Relaxed structures: Pnma TiSi(001) on P-4m2 HgCdTe2(100) [zincblende (110)]

5 cells of TiSi(001) on 4 of HgCdTe2(100), with [100] along [001]; the film is strained by +1.7% and +0.9% in the plane and −0.4% along its normal. The learned potential PET-MAD placed the film on the substrate, for up to three pairs of terminations. DFT then relaxed up to 6 Å on each side of the interface, with the rest of the substrate held and the rest of the film rigid, and the same atoms of each slab alone.

The strained slab of Pnma TiSi(001) alone (50 Si and 50 Ti atoms), relaxed in r2SCAN+rVV10:
100
Lattice="0 6.5552 0 -18.4356 0 0 0 0 24" pbc="T T F"
Si -18.336 3.427 6.512
Si -14.649 3.427 6.512
Si -10.962 3.427 6.512
Si -7.274 3.427 6.512
Si -3.587 3.427 6.512
Ti -16.492 5.103 6.602
Ti -12.805 5.103 6.602
Ti -9.118 5.103 6.602
Ti -5.431 5.103 6.602
Ti -1.744 5.103 6.602
Si -18.336 0.186 7.425
Si -14.649 0.186 7.425
Si -10.962 0.186 7.425
Si -7.274 0.186 7.425
Si -3.587 0.186 7.425
Ti -16.492 2.083 7.665
Ti -12.805 2.083 7.665
Ti -9.118 2.083 7.665
Ti -5.431 2.083 7.665
Ti -1.744 2.083 7.665
Ti -18.336 4.402 8.96
Ti -14.648 4.402 8.96
Ti -10.961 4.402 8.96
Ti -7.274 4.402 8.96
Ti -3.587 4.402 8.96
Si -16.492 6.226 8.982
Si -12.805 6.226 8.982
Si -9.118 6.226 8.982
Si -5.431 6.226 8.982
Si -1.744 6.226 8.982
Ti -18.336 1.109 10.075
Ti -14.649 1.109 10.075
Ti -10.961 1.109 10.075
Ti -7.274 1.109 10.075
Ti -3.587 1.109 10.075
Si -16.492 2.931 10.052
Si -12.805 2.931 10.052
Si -9.118 2.931 10.052
Si -5.431 2.931 10.052
Si -1.744 2.931 10.052
Ti -16.492 5.323 11.399
Ti -12.805 5.323 11.399
Ti -9.118 5.323 11.399
Ti -5.431 5.323 11.399
Ti -1.744 5.323 11.399
Si -18.336 3.497 11.477
Si -14.649 3.497 11.477
Si -10.961 3.497 11.477
Si -7.274 3.497 11.477
Si -3.587 3.497 11.477
Si -18.336 0.22 12.522
Si -14.649 0.22 12.522
Si -10.961 0.22 12.522
Si -7.274 0.22 12.522
Si -3.587 0.22 12.522
Ti -16.492 2.052 12.6
Ti -12.805 2.052 12.6
Ti -9.118 2.052 12.6
Ti -5.431 2.052 12.6
Ti -1.744 2.052 12.6
Ti -18.335 4.388 13.893
Ti -14.648 4.388 13.893
Ti -10.961 4.388 13.893
Ti -7.274 4.388 13.893
Ti -3.587 4.388 13.893
Si -16.492 6.209 13.935
Si -12.805 6.209 13.935
Si -9.118 6.209 13.935
Si -5.431 6.209 13.935
Si -1.744 6.209 13.935
Ti -18.337 1.126 15.029
Ti -14.65 1.126 15.029
Ti -10.963 1.126 15.029
Ti -7.276 1.126 15.029
Ti -3.589 1.126 15.029
Si -16.493 2.949 15.002
Si -12.806 2.949 15.002
Si -9.119 2.949 15.002
Si -5.432 2.949 15.002
Si -1.744 2.949 15.002
Ti -16.494 5.362 16.33
Ti -12.807 5.362 16.33
Ti -9.12 5.362 16.33
Ti -5.432 5.362 16.33
Ti -1.745 5.362 16.33
Si -18.338 3.515 16.547
Si -14.65 3.515 16.547
Si -10.963 3.515 16.547
Si -7.276 3.515 16.547
Si -3.589 3.515 16.547
Ti -16.495 1.847 17.367
Ti -12.808 1.847 17.367
Ti -9.12 1.847 17.367
Ti -5.433 1.847 17.367
Ti -1.746 1.847 17.367
Si -18.337 0.16 17.46
Si -14.65 0.16 17.46
Si -10.962 0.16 17.46
Si -7.275 0.16 17.46
Si -3.588 0.16 17.46

The interface (20 Cd, 20 Hg, 50 Si, 40 Te and 50 Ti atoms), relaxed in r2SCAN+rVV10:
180
Lattice="0 6.5552 0 -18.4356 0 0 0 0 48" pbc="T T F"
Te -16.134 4.779 7.065
Te -11.525 4.779 7.065
Te -6.916 4.779 7.065
Te -2.307 4.779 7.065
Hg -13.828 6.106 7.864
Hg -9.219 6.106 7.864
Hg -4.61 6.106 7.864
Hg -0.001 6.106 7.864
Cd -16.129 3.359 9.506
Cd -11.52 3.359 9.506
Cd -6.911 3.359 9.506
Cd -2.302 3.359 9.506
Te -13.825 1.704 9.608
Te -9.216 1.704 9.608
Te -4.607 1.704 9.608
Te 0.002 1.704 9.608
Hg -13.827 0 11.888
Hg -9.218 0 11.888
Hg -4.609 0 11.888
Hg 0 0 11.888
Te -16.131 4.909 11.888
Te -11.522 4.909 11.888
Te -6.913 4.909 11.888
Te -2.304 4.909 11.888
Te -13.827 1.646 14.192
Te -9.218 1.646 14.192
Te -4.609 1.646 14.192
Te 0 1.646 14.192
Cd -16.131 3.278 14.192
Cd -11.522 3.278 14.192
Cd -6.913 3.278 14.192
Cd -2.304 3.278 14.192
Hg -13.827 0 16.497
Hg -9.218 0 16.497
Hg -4.609 0 16.497
Hg 0 0 16.497
Te -16.131 4.909 16.497
Te -11.522 4.909 16.497
Te -6.913 4.909 16.497
Te -2.304 4.909 16.497
Te -13.827 1.646 18.801
Te -9.218 1.646 18.801
Te -4.609 1.646 18.801
Te 0 1.646 18.801
Cd -16.131 3.278 18.801
Cd -11.522 3.278 18.801
Cd -6.913 3.278 18.801
Cd -2.304 3.278 18.801
Hg -13.827 0 21.106
Hg -9.218 0 21.106
Hg -4.609 0 21.106
Hg 0 0 21.106
Te -16.131 4.909 21.106
Te -11.522 4.909 21.106
Te -6.913 4.909 21.106
Te -2.304 4.909 21.106
Te -13.827 1.646 23.41
Te -9.218 1.646 23.41
Te -4.609 1.646 23.41
Te 0 1.646 23.41
Cd -16.131 3.278 23.41
Cd -11.522 3.278 23.41
Cd -6.913 3.278 23.41
Cd -2.304 3.278 23.41
Hg -9.236 6.367 25.501
Hg -4.599 6.372 25.507
Te -6.918 4.809 25.741
Hg -18.374 6.544 25.746
Hg -13.9 6.549 25.745
Te -16.134 4.882 25.769
Te -11.544 4.88 25.771
Te -2.296 4.878 25.774
Te -13.644 2.053 27.708
Te -0.191 2.061 27.699
Te -8.954 1.494 27.841
Te -4.914 1.497 27.841
Cd -16.138 3.438 28.343
Cd -2.815 3.749 28.365
Cd -11.029 3.767 28.366
Cd -6.936 3.861 28.404
Ti -6.94 0.915 29.897
Si -16.158 5.639 29.942
Ti -18.048 0.779 30.005
Ti -14.267 0.779 30.007
Ti -10.612 0.865 29.978
Ti -3.275 0.858 29.984
Si -12.461 5.595 30.013
Si -8.791 5.559 30.044
Si -5.091 5.556 30.046
Si -1.42 5.598 30.008
Si -12.48 2.382 31.016
Si -8.789 2.412 31.018
Si -5.092 2.413 31.019
Si -1.402 2.377 31.014
Si -16.159 2.283 31.06
Ti -17.983 4.231 31.148
Ti -14.335 4.231 31.149
Ti -10.639 4.243 31.177
Ti -3.241 4.242 31.176
Ti -6.942 4.261 31.183
Ti -8.778 0.005 32.434
Ti -5.105 0.005 32.435
Si -18.016 1.794 32.509
Si -14.302 1.795 32.509
Si -10.624 1.821 32.493
Si -6.941 1.828 32.472
Si -3.258 1.82 32.495
Ti -16.158 6.5 32.454
Ti -12.467 6.538 32.456
Ti -1.415 6.536 32.456
Ti -16.159 3.241 33.607
Ti -12.476 3.245 33.623
Ti -8.78 3.244 33.632
Ti -5.102 3.244 33.632
Ti -1.406 3.245 33.622
Si -18.006 5.068 33.551
Si -14.311 5.068 33.552
Si -10.623 5.08 33.552
Si -6.941 5.089 33.554
Si -3.26 5.08 33.552
Ti -18 0.907 34.918
Ti -14.317 0.907 34.917
Ti -10.625 0.917 34.906
Ti -6.941 0.919 34.9
Ti -3.257 0.917 34.907
Si -16.159 5.641 34.992
Si -12.472 5.641 34.992
Si -8.785 5.641 34.992
Si -5.097 5.641 34.992
Si -1.41 5.641 34.992
Si -16.159 2.364 36.037
Si -12.472 2.364 36.037
Si -8.785 2.364 36.037
Si -5.098 2.364 36.037
Si -1.41 2.364 36.037
Ti -18.002 4.196 36.115
Ti -14.315 4.196 36.115
Ti -10.628 4.196 36.115
Ti -6.941 4.196 36.115
Ti -3.254 4.196 36.115
Si -18.003 1.798 37.45
Si -14.316 1.798 37.45
Si -10.629 1.798 37.45
Si -6.941 1.798 37.45
Si -3.254 1.798 37.45
Ti -16.158 6.532 37.408
Ti -12.471 6.532 37.408
Ti -8.784 6.532 37.408
Ti -5.097 6.532 37.408
Ti -1.41 6.532 37.408
Ti -16.16 3.269 38.544
Ti -12.473 3.269 38.544
Ti -8.786 3.269 38.544
Ti -5.099 3.269 38.544
Ti -1.412 3.269 38.544
Si -18.003 5.093 38.517
Si -14.316 5.093 38.517
Si -10.629 5.093 38.517
Si -6.942 5.093 38.517
Si -3.255 5.093 38.517
Ti -18.004 0.951 39.845
Ti -14.317 0.951 39.845
Ti -10.63 0.951 39.845
Ti -6.943 0.951 39.845
Ti -3.256 0.951 39.845
Si -16.161 5.659 40.061
Si -12.474 5.659 40.061
Si -8.787 5.659 40.061
Si -5.099 5.659 40.061
Si -1.412 5.659 40.061
Ti -18.005 3.99 40.882
Ti -14.318 3.99 40.882
Ti -10.631 3.99 40.882
Ti -6.944 3.99 40.882
Ti -3.256 3.99 40.882
Si -16.16 2.304 40.975
Si -12.473 2.304 40.975
Si -8.786 2.304 40.975
Si -5.098 2.304 40.975
Si -1.411 2.304 40.975
